Relaxed structures from a DFT study of these cases:
- an O vacancy with 2 La in place of 2 Hf beside it near the interface of amorphous HfO2 on amorphous In2O3
- an O vacancy near the interface of amorphous HfO2 on amorphous In2O3

They can include metastable forms and reference structures, such as a clean host or a free molecule. Learned potentials proposed many of the starting structures, and made any amorphous part.

A periodic cell (Hf40In52O157, charge +1, net moment 1 μB), relaxed in r2SCAN:
249
Lattice="11 0 0 0 11 0 0 0 26.2338" pbc="T T T"
O 10.857 9.476 0
Hf 7.696 8.123 0.237
Hf 5.6 5.447 0.349
O 9.502 7.122 0.257
O 5.806 9.441 0.252
O 10.998 4.557 0.412
O 3.903 6.415 0.501
In 9.813 0.225 0.63
O 1.048 0.813 0.557
In 1.808 5.685 0.596
O 7.715 0.86 0.725
O 2.72 3.667 0.973
O 2.779 9.67 1.094
In 5.724 0.315 1.402
In 0.764 2.893 1.42
In 4.278 8.259 1.409
O 3.777 1.256 1.586
O 6.51 7.125 1.622
O 8.659 9.324 1.661
O 9.898 1.971 1.885
In 10.734 8.314 1.907
In 7.927 2.862 2.062
O 5.588 4.567 2.114
O 1.544 7.252 2.072
In 2.128 0.133 2.459
O 6.109 1.988 2.637
In 4.196 3.034 2.711
O 1.037 4.747 2.889
O 8.271 4.73 2.999
O 0.204 10.169 3.058
O 5.639 10.138 3.228
O 1.375 1.937 3.28
O 4.275 7.464 3.378
In 7.511 9.171 3.357
In 6.506 5.917 3.457
In 10.166 5.316 3.611
O 10.056 7.442 3.742
In 2.376 6.412 3.79
In 10.291 1.402 3.918
O 8.259 1.992 4.089
O 3.518 4.476 4.178
O 7.177 7.554 4.507
O 2.694 10.528 4.493
In 6.359 0.924 4.574
O 4.365 1.955 4.651
In 1.595 3.575 4.664
O 10.45 3.401 4.758
In 4.255 9.011 4.841
O 7.936 10.43 4.936
In 0.808 9.549 5.027
O 2.263 8.014 5.281
O 6.433 4.967 5.399
In 8.317 3.558 5.524
O 1.305 5.559 5.566
O 10.753 0.443 5.694
O 9.246 5.47 5.671
In 8.979 7.501 5.656
In 4.82 3.666 5.818
In 3.231 0.818 6.141
O 6.715 2.358 6.228
O 5.121 10.636 6.162
O 1.874 2.522 6.448
O 10.398 8.859 6.484
O 4.641 7.857 6.626
In 9.036 10.527 6.666
In 10.795 4.912 6.993
In 2.659 6.699 6.992
In 6.044 6.288 7.115
O 7.587 7.852 7.2
O 4.207 5.141 7.253
O 9.689 3.071 7.427
In 0.375 1.547 7.537
O 4.25 2.275 7.473
O 1.918 10.835 7.639
In 6.047 1.318 7.88
In 5.758 9.281 7.853
O 1.596 4.989 8.139
O 7.447 10.719 8.072
O 10.122 6.441 8.286
O 10.178 0.066 8.412
In 3 3.568 8.512
O 7.322 5.113 8.568
O 1.779 7.672 8.62
In 0.438 9.245 8.58
O 4.76 10.898 9.032
In 8.301 7.113 9.067
O 5.918 7.604 9.13
In 8.759 3.463 9.317
O 1.584 2.103 9.385
In 2.72 0.264 9.624
O 6.691 2.328 9.616
In 0.726 6.062 9.692
O 9.601 8.819 9.686
O 10.481 4.36 10.014
In 8.676 10.778 9.974
In 6.077 4.435 10.131
O 4.091 4.083 10.189
O 1.384 9.939 10.53
O 9.417 1.762 10.638
In 5.665 0.769 10.86
O 6.798 10.002 10.855
In 0.448 2.867 11.057
O 7.935 7.237 11.18
In 5.8 7.985 11.158
O 7.875 4.237 11.259
O 3.687 0.887 11.434
O 1.712 4.719 11.479
O 0.515 7.145 11.462
O 5.741 5.81 11.745
In 9.711 8.242 11.749
O 3.715 7.464 11.783
In 3.679 5.277 11.936
In 2.023 8.619 12.014
O 9.095 10.27 12.107
In 8.351 2.57 12.36
O 6.748 1.235 12.56
O 1.07 1.611 12.756
O 10.281 3.65 12.845
In 7.664 5.767 12.768
In 0.254 5.469 12.863
In 3.175 1.956 13.115
O 5.93 8.771 13.148
In 10.636 0.045 13.204
O 4.462 3.526 13.19
O 0.201 9.028 13.308
In 7.29 10.331 13.271
O 9.482 6.764 13.361
O 3.101 9.087 13.867
O 9.311 1.611 13.998
O 7.286 3.793 14.127
O 3.913 5.902 14.149
O 1.599 3.973 14.24
Hf 4.625 7.846 14.379
O 6.498 6.319 14.497
Hf 0.172 2.675 14.609
O 0.749 6.408 14.663
O 3.706 0.743 14.813
Hf 5.353 4.423 14.776
O 8.686 9.293 14.877
Hf 10.345 7.907 14.979
O 0.482 0.543 15.099
O 7.012 0.552 15.2
In 2.136 10.32 15.19
Hf 8.05 2.426 15.529
Hf 2.359 5.5 15.519
O 9.761 3.772 15.64
O 5.709 8.439 15.926
O 0.97 8.685 15.86
O 3.586 3.86 15.954
Hf 5.118 0.977 16.226
O 5.963 2.795 16.192
O 9.118 6.627 16.181
O 3.201 7.316 16.231
Hf 7.013 7.039 16.436
O 9.207 1.12 16.606
O 0.95 2.442 16.573
Hf 8.193 10.351 16.576
O 5.663 5.471 16.668
O 10.167 9.858 17.204
Hf 9.382 4.886 17.268
Hf 0.114 0.744 17.417
O 8.026 3.409 17.421
O 1.67 5.09 17.358
O 6.182 10.757 17.423
Hf 2.057 8.277 17.52
O 1.885 10.429 17.452
Hf 2.562 3.161 17.643
O 7.851 8.536 17.646
O 3.801 1.266 17.676
Hf 6.245 4.164 18.013
O 7.598 5.785 18.228
O 0.362 7.39 18.16
O 4.399 3.587 18.542
O 10.543 4.45 18.786
O 8.35 10.514 18.844
O 1.5 1.596 18.918
Hf 9.821 8.697 18.862
O 10.095 1.531 19.067
Hf 6.508 9.707 19.101
O 3.053 9.094 19.172
Hf 2.97 0.164 19.332
O 2.953 6.508 19.335
O 5.801 7.854 19.282
Hf 1.087 5.797 19.431
O 2.102 3.893 19.617
O 8.931 7.311 19.949
O 4.934 10.676 19.936
Hf 0.217 2.904 20.128
O 6.132 4.508 20.094
O 10.487 9.94 20.241
Hf 7.089 6.45 20.271
Hf 3.958 7.72 20.45
Hf 8.893 0.646 20.459
Hf 4.105 3.625 20.529
O 7.165 1.815 20.596
O 3.678 1.683 20.745
O 0.438 7.423 20.665
O 7.152 10.217 21.063
O 0.249 4.891 21.183
O 1.926 10.747 21.177
O 9.554 2.508 21.343
O 8.429 5.146 21.252
O 5.406 6.75 21.469
Hf 5.631 0.755 21.586
Hf 0.831 9.109 21.74
Hf 7.437 3.514 21.832
O 3.194 4.74 21.91
Hf 9.854 6.543 21.876
O 1.077 2.458 21.961
O 2.74 8.066 21.997
O 7.761 7.567 22.057
O 5.357 2.844 22.154
O 9.289 0.13 22.382
O 9.981 8.537 22.642
O 4.225 10.918 22.728
Hf 2.443 1.048 22.807
Hf 8.02 9.559 22.901
Hf 1.303 4.428 23.012
O 6.413 4.834 23.115
O 0.655 6.452 23.177
Hf 10.201 1.788 23.3
Hf 6.398 6.841 23.408
O 6.75 0.342 23.491
O 8.175 2.792 23.515
Hf 4.406 4.402 23.601
O 6.122 8.867 23.627
O 0.781 0.586 23.793
O 2.971 2.823 23.769
O 1.136 9.031 23.815
O 9.243 6.264 23.907
O 4.495 6.45 23.92
O 10.744 3.654 23.997
Hf 2.576 7.302 23.992
O 2.49 5.209 24.475
Hf 4.991 10.301 24.554
Hf 10.452 7.872 24.699
O 8.549 8.999 24.805
O 3.109 0.442 24.854
O 3.493 8.912 24.893
O 9.337 1.129 25.02
Hf 7.408 1.791 25.121
In 9.404 4.764 25.369
O 6.866 6.548 25.393
O 4.998 3.872 25.465
O 5.47 1.115 25.585
O 1.257 7.336 25.6
Hf 1.765 10.094 25.569
In 3.545 2.24 25.871
O 7.817 3.611 26.192

A periodic cell (Hf40In52O157, charge +2), relaxed in r2SCAN:
249
Lattice="11 0 0 0 11 0 0 0 26.2338" pbc="T T T"
O 10.853 9.486 0.009
Hf 7.695 8.118 0.245
O 9.511 7.135 0.273
O 5.787 9.416 0.297
O 10.99 4.563 0.432
Hf 5.669 5.407 0.364
In 1.831 5.665 0.548
O 3.952 6.365 0.498
In 9.796 0.225 0.639
O 1.036 0.824 0.567
O 7.701 0.881 0.741
O 2.716 3.66 0.984
O 2.75 9.683 1.094
In 5.713 0.298 1.422
In 0.757 2.892 1.424
In 4.2 8.232 1.358
O 3.772 1.253 1.601
O 6.596 7.049 1.629
O 8.656 9.343 1.664
O 9.895 1.97 1.903
In 10.755 8.299 1.89
O 1.584 7.237 2.045
In 7.915 2.836 2.076
O 5.602 4.539 2.141
In 2.119 0.137 2.464
O 6.101 1.966 2.668
In 4.195 3.024 2.724
O 1.032 4.742 2.908
O 8.251 4.656 3.136
O 0.216 10.148 3.066
O 1.372 1.937 3.294
O 4.295 7.463 3.349
O 5.653 10.144 3.273
In 7.525 9.166 3.358
In 6.482 5.922 3.474
In 10.169 5.316 3.623
O 10.062 7.436 3.732
In 2.388 6.396 3.773
In 10.301 1.401 3.933
O 8.265 1.938 4.102
O 3.517 4.478 4.185
O 7.184 7.555 4.513
O 2.702 10.523 4.505
In 6.36 0.906 4.593
O 4.353 1.959 4.669
In 1.593 3.574 4.676
O 10.447 3.397 4.784
In 4.271 9.01 4.822
In 0.819 9.535 5.025
O 7.938 10.392 4.966
O 2.278 8 5.258
In 8.288 3.588 5.446
O 6.41 4.991 5.421
O 1.299 5.558 5.571
O 10.77 0.433 5.701
O 9.247 5.476 5.688
In 8.979 7.503 5.658
In 4.815 3.671 5.828
In 3.232 0.819 6.149
O 6.714 2.379 6.22
O 5.131 10.653 6.178
O 1.874 2.521 6.459
O 10.409 8.85 6.481
O 4.648 7.873 6.615
In 9.053 10.525 6.67
In 10.787 4.894 6.997
In 2.65 6.693 6.978
In 6.034 6.301 7.137
O 7.595 7.853 7.211
O 4.198 5.152 7.258
O 9.703 3.055 7.447
In 0.376 1.546 7.546
O 4.251 2.283 7.483
O 1.927 10.836 7.646
In 6.052 1.326 7.87
In 5.77 9.29 7.853
O 1.591 4.981 8.138
O 7.457 10.732 8.064
O 10.127 6.432 8.29
O 10.187 0.054 8.416
In 2.996 3.57 8.519
O 7.316 5.115 8.574
O 1.778 7.665 8.605
In 0.446 9.241 8.59
O 4.764 10.907 9.026
In 8.312 7.104 9.069
O 5.901 7.606 9.119
In 8.761 3.458 9.319
O 1.585 2.1 9.391
In 2.727 0.266 9.629
O 6.696 2.324 9.61
In 0.73 6.054 9.694
O 9.609 8.816 9.687
O 10.479 4.356 10.02
In 8.68 10.772 9.977
In 6.078 4.428 10.138
O 4.093 4.082 10.189
O 1.404 9.926 10.52
O 9.414 1.755 10.632
O 6.803 9.992 10.815
In 5.672 0.755 10.857
In 0.446 2.864 11.063
O 7.936 7.229 11.171
In 5.805 7.981 11.152
O 7.875 4.229 11.255
O 3.695 0.898 11.427
O 1.713 4.721 11.47
O 0.514 7.143 11.456
O 5.742 5.809 11.74
O 3.716 7.464 11.772
In 9.708 8.239 11.753
In 3.679 5.277 11.941
In 2.021 8.612 12.023
O 9.091 10.267 12.106
In 8.351 2.567 12.362
O 6.756 1.22 12.549
O 1.069 1.602 12.75
O 10.281 3.645 12.838
In 7.662 5.761 12.772
In 0.253 5.463 12.86
In 3.17 1.954 13.118
O 5.929 8.782 13.132
In 10.624 0.037 13.225
O 4.457 3.524 13.186
O 0.202 9.025 13.301
In 7.299 10.329 13.299
O 9.479 6.761 13.355
O 3.099 9.092 13.861
O 9.311 1.609 13.997
O 7.284 3.793 14.116
O 3.91 5.905 14.141
O 1.598 3.972 14.231
Hf 4.628 7.85 14.374
O 6.492 6.323 14.492
Hf 0.172 2.675 14.614
O 0.752 6.413 14.647
O 3.703 0.745 14.811
Hf 5.348 4.427 14.776
O 8.698 9.31 14.871
Hf 10.347 7.906 14.982
O 0.488 0.545 15.098
O 7.011 0.556 15.198
In 2.139 10.317 15.203
Hf 8.048 2.432 15.531
Hf 2.357 5.506 15.516
O 9.758 3.777 15.634
O 5.715 8.451 15.912
O 0.966 8.684 15.865
O 3.583 3.869 15.951
Hf 5.114 0.982 16.229
O 5.962 2.799 16.188
O 9.111 6.63 16.172
O 3.201 7.323 16.223
Hf 7.012 7.046 16.439
O 9.207 1.13 16.607
O 0.948 2.446 16.573
Hf 8.194 10.358 16.585
O 5.663 5.475 16.664
O 10.163 9.869 17.213
Hf 9.379 4.891 17.266
O 1.657 5.094 17.349
Hf 0.112 0.75 17.427
O 8.023 3.417 17.418
O 6.183 10.766 17.426
Hf 2.062 8.271 17.531
O 1.878 10.431 17.457
Hf 2.557 3.172 17.646
O 7.852 8.542 17.645
O 3.795 1.275 17.674
Hf 6.241 4.171 18.015
O 7.596 5.792 18.228
O 0.35 7.393 18.153
O 4.394 3.596 18.545
O 10.535 4.455 18.788
O 1.498 1.61 18.921
Hf 9.821 8.703 18.87
O 8.345 10.522 18.852
O 10.091 1.538 19.076
Hf 6.504 9.719 19.108
O 3.064 9.114 19.167
Hf 2.97 0.178 19.336
O 2.927 6.547 19.298
O 5.796 7.865 19.279
Hf 1.072 5.804 19.429
O 2.098 3.909 19.619
O 4.936 10.698 19.939
O 8.918 7.325 19.958
Hf 0.211 2.913 20.135
O 6.129 4.514 20.097
O 10.483 9.951 20.248
Hf 7.083 6.458 20.273
Hf 3.948 7.729 20.438
Hf 8.889 0.653 20.469
Hf 4.103 3.634 20.534
O 7.165 1.826 20.612
O 0.423 7.434 20.658
O 3.673 1.694 20.757
O 7.148 10.228 21.076
O 0.241 4.898 21.187
O 1.921 10.759 21.182
O 8.423 5.156 21.257
O 9.55 2.515 21.358
O 5.396 6.76 21.46
Hf 5.629 0.768 21.594
Hf 0.823 9.12 21.737
Hf 7.433 3.527 21.845
O 3.189 4.749 21.915
Hf 9.848 6.551 21.88
O 1.072 2.466 21.968
O 2.733 8.082 21.986
O 7.753 7.573 22.07
O 5.354 2.856 22.163
O 9.287 0.138 22.396
O 9.975 8.542 22.647
O 4.223 10.926 22.739
Hf 2.439 1.059 22.81
Hf 8.02 9.565 22.911
Hf 1.302 4.434 23.011
O 6.403 4.851 23.122
O 0.667 6.464 23.165
Hf 10.197 1.797 23.312
Hf 6.367 6.86 23.402
O 6.748 0.364 23.51
O 8.174 2.824 23.541
Hf 4.401 4.41 23.609
O 6.119 8.885 23.642
O 0.779 0.599 23.811
O 2.967 2.832 23.774
O 1.129 9.045 23.814
O 9.266 6.266 23.921
O 4.467 6.464 23.895
O 10.751 3.659 24.01
Hf 2.563 7.315 23.979
O 2.479 5.215 24.494
Hf 4.98 10.309 24.562
Hf 10.447 7.88 24.702
O 8.552 9.007 24.816
O 3.105 0.454 24.86
O 3.483 8.916 24.912
O 9.324 1.15 25.038
Hf 7.392 1.8 25.127
In 9.405 4.755 25.369
O 6.858 6.566 25.379
O 5.009 3.857 25.465
O 5.465 1.103 25.611
O 1.253 7.342 25.6
Hf 1.746 10.117 25.559
In 3.547 2.244 25.877
O 7.786 3.652 26.228

A periodic cell (Hf40In52O157, charge +2), relaxed in HSE06:
249
Lattice="11 0 0 0 11 0 0 0 26.2338" pbc="T T T"
O 10.846 9.489 0.026
O 9.498 7.157 0.306
Hf 7.689 8.107 0.27
O 5.745 9.424 0.32
O 10.985 4.529 0.428
Hf 5.602 5.459 0.379
O 3.892 6.402 0.515
In 9.794 0.223 0.644
O 1.02 0.839 0.57
In 1.791 5.655 0.576
O 7.707 0.851 0.741
O 2.705 3.656 0.981
O 2.708 9.711 1.091
In 5.714 0.312 1.429
In 0.756 2.877 1.426
In 4.145 8.271 1.354
O 3.775 1.269 1.617
O 6.568 7.038 1.632
O 8.629 9.33 1.7
O 9.896 1.941 1.926
In 10.734 8.303 1.911
In 7.938 2.825 2.067
O 5.59 4.564 2.146
O 1.536 7.221 2.054
In 2.105 0.148 2.468
O 6.122 1.982 2.658
In 4.213 3.038 2.724
O 1.029 4.736 2.911
O 8.301 4.659 3.065
O 0.228 10.129 3.078
O 1.357 1.939 3.297
O 4.21 7.565 3.336
O 5.657 10.195 3.291
In 7.494 9.199 3.386
In 6.589 5.885 3.452
In 10.183 5.306 3.629
O 10.079 7.41 3.746
In 2.375 6.425 3.776
In 10.3 1.434 3.958
O 8.271 1.984 4.124
O 3.51 4.488 4.177
O 7.217 7.545 4.479
O 2.683 10.55 4.523
In 6.363 0.941 4.594
O 4.374 1.992 4.671
In 1.606 3.583 4.666
O 10.465 3.41 4.81
In 4.236 9.044 4.835
In 0.81 9.549 5.03
O 7.922 10.427 4.975
O 2.257 8.015 5.281
O 6.428 4.994 5.412
In 8.309 3.576 5.507
O 1.315 5.56 5.572
In 8.99 7.492 5.644
O 10.75 0.439 5.705
O 9.249 5.466 5.683
In 4.819 3.703 5.818
In 3.237 0.849 6.146
O 6.716 2.388 6.233
O 5.109 10.677 6.182
O 1.863 2.512 6.441
O 10.39 8.859 6.465
O 4.659 7.905 6.606
In 9.047 10.521 6.67
In 10.803 4.896 6.981
In 2.647 6.704 6.973
In 6.034 6.325 7.12
O 4.202 5.19 7.23
O 7.606 7.83 7.193
In 0.383 1.543 7.545
O 4.251 2.324 7.471
O 9.712 3.073 7.464
O 1.932 10.861 7.66
In 5.761 9.319 7.848
In 6.044 1.345 7.872
O 7.452 10.744 8.05
O 1.592 4.978 8.139
O 10.114 6.392 8.295
O 10.19 0.055 8.408
In 3 3.584 8.524
O 7.31 5.126 8.581
O 1.744 7.658 8.579
In 0.465 9.265 8.601
In 8.317 7.11 9.05
O 4.769 10.933 9.019
O 5.907 7.648 9.107
In 8.78 3.478 9.335
O 1.597 2.11 9.396
In 2.742 0.284 9.631
O 6.684 2.331 9.609
In 0.716 6.053 9.682
O 9.628 8.819 9.68
O 10.492 4.354 10.049
In 8.687 10.769 9.971
In 6.088 4.428 10.131
O 4.104 4.13 10.163
O 1.461 9.91 10.507
O 9.406 1.757 10.621
O 6.819 10.003 10.786
In 5.696 0.755 10.852
In 0.467 2.87 11.073
O 7.95 7.229 11.145
In 5.824 7.982 11.138
O 7.874 4.22 11.261
O 3.726 0.914 11.413
O 0.521 7.138 11.442
O 1.728 4.723 11.48
O 5.753 5.813 11.72
In 9.718 8.233 11.737
O 3.733 7.464 11.794
In 3.691 5.276 11.935
In 2.029 8.597 12.021
O 9.103 10.255 12.107
In 8.364 2.559 12.357
O 6.785 1.201 12.538
O 1.085 1.596 12.747
O 10.296 3.638 12.834
In 7.663 5.765 12.751
In 0.262 5.455 12.85
In 3.192 1.92 13.117
O 5.943 8.79 13.107
In 10.626 0.032 13.234
O 4.433 3.518 13.183
O 9.481 6.754 13.327
O 0.207 9.026 13.284
In 7.316 10.325 13.302
O 3.097 9.098 13.855
O 9.319 1.605 13.989
O 7.277 3.773 14.11
O 3.917 5.902 14.138
O 1.579 3.986 14.248
Hf 4.631 7.849 14.34
O 6.5 6.31 14.466
Hf 0.175 2.672 14.613
O 0.762 6.423 14.617
O 3.703 0.729 14.814
Hf 5.35 4.419 14.767
O 8.711 9.307 14.876
Hf 10.352 7.891 14.959
O 0.498 0.536 15.088
O 7.017 0.544 15.201
In 2.133 10.299 15.206
Hf 8.048 2.422 15.524
Hf 2.358 5.508 15.509
O 9.751 3.761 15.634
O 5.718 8.431 15.88
O 0.95 8.677 15.868
O 3.586 3.879 15.951
Hf 5.117 0.967 16.231
O 5.958 2.786 16.181
O 9.113 6.615 16.156
O 3.189 7.332 16.214
Hf 7.018 7.039 16.418
O 9.212 1.123 16.601
O 0.953 2.438 16.567
O 5.68 5.465 16.64
Hf 8.204 10.35 16.594
O 10.164 9.874 17.247
Hf 9.371 4.88 17.26
O 1.658 5.092 17.341
Hf 0.114 0.746 17.426
O 8.012 3.412 17.407
O 1.883 10.421 17.449
O 6.187 10.75 17.422
Hf 2.059 8.266 17.534
Hf 2.558 3.173 17.637
O 7.846 8.533 17.637
O 3.799 1.268 17.672
Hf 6.237 4.169 18.005
O 7.591 5.784 18.221
O 0.344 7.389 18.156
O 4.394 3.589 18.545
O 10.533 4.447 18.776
O 1.504 1.606 18.913
Hf 9.822 8.691 18.891
O 8.339 10.507 18.86
O 10.1 1.52 19.08
Hf 6.501 9.709 19.11
O 3.075 9.116 19.161
Hf 2.974 0.177 19.338
O 2.901 6.569 19.291
O 5.787 7.862 19.297
Hf 1.06 5.798 19.421
O 2.097 3.908 19.609
O 4.943 10.699 19.942
O 8.886 7.334 19.97
Hf 0.214 2.904 20.131
O 6.124 4.509 20.089
Hf 7.069 6.451 20.285
O 10.471 9.944 20.269
Hf 3.932 7.73 20.444
Hf 8.895 0.636 20.476
Hf 4.105 3.621 20.532
O 7.172 1.816 20.633
O 0.385 7.436 20.651
O 3.67 1.682 20.764
O 7.147 10.218 21.082
O 0.236 4.887 21.173
O 1.919 10.743 21.185
O 8.414 5.149 21.263
O 9.567 2.486 21.358
O 5.38 6.762 21.465
Hf 5.638 0.755 21.601
Hf 0.808 9.11 21.752
Hf 7.421 3.523 21.855
O 3.192 4.736 21.907
Hf 9.838 6.545 21.893
O 1.081 2.458 21.962
O 2.709 8.078 21.987
O 7.744 7.55 22.098
O 5.354 2.849 22.154
O 9.281 0.119 22.404
O 9.961 8.523 22.666
O 4.226 10.93 22.749
Hf 2.453 1.061 22.8
Hf 8.008 9.552 22.924
Hf 1.303 4.427 22.994
O 6.387 4.851 23.12
O 0.673 6.454 23.136
Hf 10.201 1.775 23.307
Hf 6.337 6.861 23.413
O 6.743 0.348 23.517
O 8.177 2.802 23.536
Hf 4.385 4.408 23.616
O 6.103 8.884 23.648
O 0.795 0.582 23.802
O 2.976 2.827 23.773
O 1.101 9.025 23.835
O 4.445 6.462 23.911
O 10.758 3.635 23.996
O 9.291 6.238 23.953
Hf 2.532 7.305 23.992
O 2.471 5.204 24.472
Hf 4.966 10.307 24.576
Hf 10.426 7.871 24.728
O 8.53 8.987 24.828
O 3.111 0.473 24.87
O 3.446 8.932 24.913
O 9.337 1.127 25.035
Hf 7.408 1.775 25.13
In 9.422 4.694 25.348
O 6.826 6.571 25.39
O 4.998 3.882 25.479
Hf 1.723 10.152 25.544
O 5.47 1.105 25.62
O 1.218 7.289 25.596
In 3.562 2.254 25.886
O 7.841 3.588 26.217

A periodic cell (Hf40In52O157, charge +1, net moment 1 μB), relaxed in HSE06:
249
Lattice="11 0 0 0 11 0 0 0 26.2338" pbc="T T T"
O 10.849 9.48 0.017
O 9.491 7.148 0.297
Hf 7.688 8.106 0.269
O 5.75 9.435 0.289
O 10.986 4.519 0.415
Hf 5.56 5.484 0.369
O 3.857 6.428 0.512
In 9.799 0.216 0.641
O 1.024 0.833 0.556
In 1.768 5.665 0.633
O 7.714 0.825 0.719
O 2.704 3.658 0.968
O 2.724 9.712 1.082
In 5.721 0.321 1.413
In 0.757 2.869 1.413
In 4.179 8.284 1.38
O 3.779 1.274 1.603
O 6.508 7.082 1.62
O 8.631 9.317 1.697
O 9.891 1.939 1.912
In 10.723 8.318 1.924
In 7.945 2.855 2.056
O 5.583 4.581 2.125
O 1.525 7.25 2.071
In 2.111 0.148 2.464
O 6.132 1.998 2.626
In 4.216 3.045 2.714
O 8.321 4.736 2.924
O 1.038 4.757 2.887
O 0.219 10.149 3.067
O 1.355 1.946 3.278
O 5.655 10.203 3.262
In 6.605 5.887 3.436
O 4.201 7.572 3.351
In 7.489 9.214 3.388
In 10.177 5.307 3.611
In 2.368 6.447 3.793
O 10.085 7.415 3.75
In 10.288 1.446 3.949
O 8.265 2.052 4.117
O 3.515 4.489 4.167
O 7.219 7.55 4.469
O 2.679 10.561 4.507
In 6.368 0.964 4.579
O 4.389 1.991 4.654
In 1.612 3.59 4.651
O 10.475 3.425 4.785
In 4.226 9.051 4.847
O 7.934 10.474 4.947
In 0.804 9.57 5.032
O 2.249 8.036 5.296
O 6.446 4.981 5.393
In 8.33 3.56 5.588
O 1.331 5.568 5.567
In 8.994 7.495 5.641
O 10.739 0.455 5.698
O 9.25 5.467 5.663
In 4.824 3.702 5.811
In 3.24 0.851 6.14
O 6.717 2.375 6.246
O 5.101 10.66 6.169
O 1.866 2.517 6.425
O 10.384 8.873 6.467
O 4.652 7.89 6.614
In 9.036 10.528 6.67
In 10.815 4.92 6.969
In 2.663 6.716 6.984
In 6.045 6.317 7.103
O 4.212 5.182 7.229
O 7.6 7.836 7.18
O 9.705 3.097 7.449
In 0.389 1.549 7.538
O 4.252 2.318 7.465
O 1.928 10.864 7.654
In 5.75 9.314 7.847
In 6.042 1.343 7.888
O 1.596 4.986 8.139
O 7.447 10.736 8.062
O 10.11 6.403 8.287
O 10.186 0.071 8.407
In 3.007 3.588 8.519
O 7.319 5.128 8.576
O 1.748 7.668 8.59
In 0.462 9.275 8.591
In 8.309 7.125 9.046
O 4.768 10.928 9.03
O 5.927 7.653 9.117
In 8.786 3.494 9.336
O 1.598 2.118 9.393
In 2.739 0.287 9.63
O 6.679 2.338 9.623
In 0.713 6.066 9.675
O 9.624 8.826 9.678
In 8.685 10.78 9.969
In 6.092 4.437 10.127
O 10.494 4.372 10.063
O 4.105 4.136 10.165
O 1.448 9.923 10.516
O 9.414 1.77 10.627
O 6.816 10.019 10.837
In 5.689 0.776 10.861
In 0.471 2.873 11.069
In 5.822 7.991 11.144
O 7.952 7.241 11.153
O 7.876 4.231 11.271
O 3.717 0.913 11.426
O 0.527 7.141 11.447
O 1.733 4.718 11.496
O 5.754 5.818 11.724
In 9.725 8.238 11.731
O 3.735 7.467 11.805
In 3.695 5.279 11.933
In 2.034 8.605 12.014
O 9.112 10.26 12.107
In 8.368 2.566 12.358
O 6.781 1.22 12.554
In 7.666 5.777 12.747
O 1.084 1.599 12.756
O 10.3 3.642 12.847
In 0.262 5.459 12.846
In 3.19 1.931 13.122
O 5.947 8.778 13.126
In 10.639 0.037 13.219
O 4.445 3.52 13.188
O 9.488 6.758 13.33
O 0.211 9.026 13.293
In 7.31 10.327 13.27
O 3.101 9.093 13.863
O 9.322 1.604 13.993
O 7.282 3.77 14.126
O 3.921 5.897 14.146
O 1.593 3.972 14.256
Hf 4.631 7.843 14.346
O 6.507 6.303 14.473
Hf 0.178 2.669 14.611
O 0.759 6.406 14.629
O 3.704 0.729 14.819
Hf 5.359 4.413 14.767
O 8.706 9.288 14.883
Hf 10.353 7.889 14.956
O 0.495 0.531 15.095
O 7.019 0.537 15.204
In 2.133 10.299 15.199
Hf 8.051 2.413 15.523
Hf 2.362 5.498 15.51
O 9.757 3.753 15.641
O 5.715 8.418 15.895
O 0.955 8.672 15.866
O 3.593 3.869 15.956
Hf 5.122 0.96 16.228
O 5.962 2.778 16.188
O 9.118 6.608 16.162
O 3.191 7.321 16.22
Hf 7.021 7.03 16.418
O 9.213 1.111 16.603
O 0.957 2.431 16.571
O 5.682 5.458 16.645
Hf 8.205 10.339 16.586
O 10.168 9.862 17.243
Hf 9.374 4.872 17.26
O 1.669 5.084 17.347
Hf 0.117 0.736 17.419
O 8.017 3.402 17.411
O 1.887 10.413 17.45
O 6.187 10.738 17.42
Hf 2.059 8.263 17.528
Hf 2.564 3.161 17.635
O 7.848 8.524 17.641
O 3.804 1.257 17.674
Hf 6.242 4.159 18.003
O 7.594 5.775 18.223
O 0.352 7.381 18.159
O 4.401 3.576 18.544
O 10.54 4.437 18.774
O 1.507 1.591 18.912
Hf 9.824 8.683 18.886
O 8.343 10.497 18.856
O 10.104 1.51 19.074
Hf 6.505 9.697 19.104
O 3.074 9.099 19.162
Hf 2.976 0.162 19.335
O 2.917 6.543 19.311
O 5.791 7.85 19.301
Hf 1.071 5.787 19.42
O 2.102 3.892 19.606
O 4.945 10.683 19.938
O 8.895 7.32 19.966
Hf 0.22 2.892 20.124
O 6.129 4.499 20.089
Hf 7.075 6.441 20.285
O 10.475 9.931 20.266
Hf 8.9 0.625 20.469
Hf 4.11 3.608 20.529
Hf 3.938 7.719 20.453
O 7.176 1.803 20.622
O 0.396 7.425 20.654
O 3.672 1.669 20.76
O 7.152 10.205 21.073
O 0.243 4.877 21.167
O 1.924 10.727 21.181
O 9.572 2.475 21.347
O 8.421 5.138 21.26
O 5.388 6.75 21.47
Hf 5.644 0.74 21.596
Hf 7.425 3.509 21.846
Hf 0.815 9.097 21.756
O 3.2 4.727 21.897
Hf 9.844 6.535 21.891
O 1.085 2.447 21.955
O 2.715 8.062 21.996
O 5.36 2.835 22.147
O 7.75 7.541 22.09
O 9.284 0.109 22.395
O 9.965 8.514 22.663
O 4.229 10.918 22.739
Hf 2.46 1.05 22.794
Hf 8.009 9.543 22.918
Hf 1.307 4.417 22.989
O 6.395 4.837 23.113
O 0.67 6.439 23.136
Hf 10.207 1.764 23.298
Hf 6.354 6.846 23.418
O 6.746 0.329 23.503
O 8.181 2.777 23.516
Hf 4.388 4.401 23.609
O 6.103 8.869 23.635
O 0.8 0.566 23.787
O 2.982 2.817 23.763
O 1.103 9.008 23.839
O 9.282 6.231 23.944
O 4.463 6.452 23.927
O 10.758 3.626 23.985
Hf 2.537 7.289 24.005
O 2.484 5.193 24.448
Hf 4.97 10.295 24.572
Hf 10.427 7.861 24.73
O 8.525 8.977 24.821
O 3.115 0.465 24.861
O 3.448 8.927 24.901
O 9.35 1.109 25.022
Hf 7.419 1.76 25.123
In 9.422 4.691 25.344
O 6.834 6.556 25.395
O 4.992 3.89 25.476
Hf 1.731 10.144 25.544
O 5.473 1.109 25.599
O 1.212 7.263 25.596
In 3.564 2.252 25.879
O 7.858 3.557 26.187
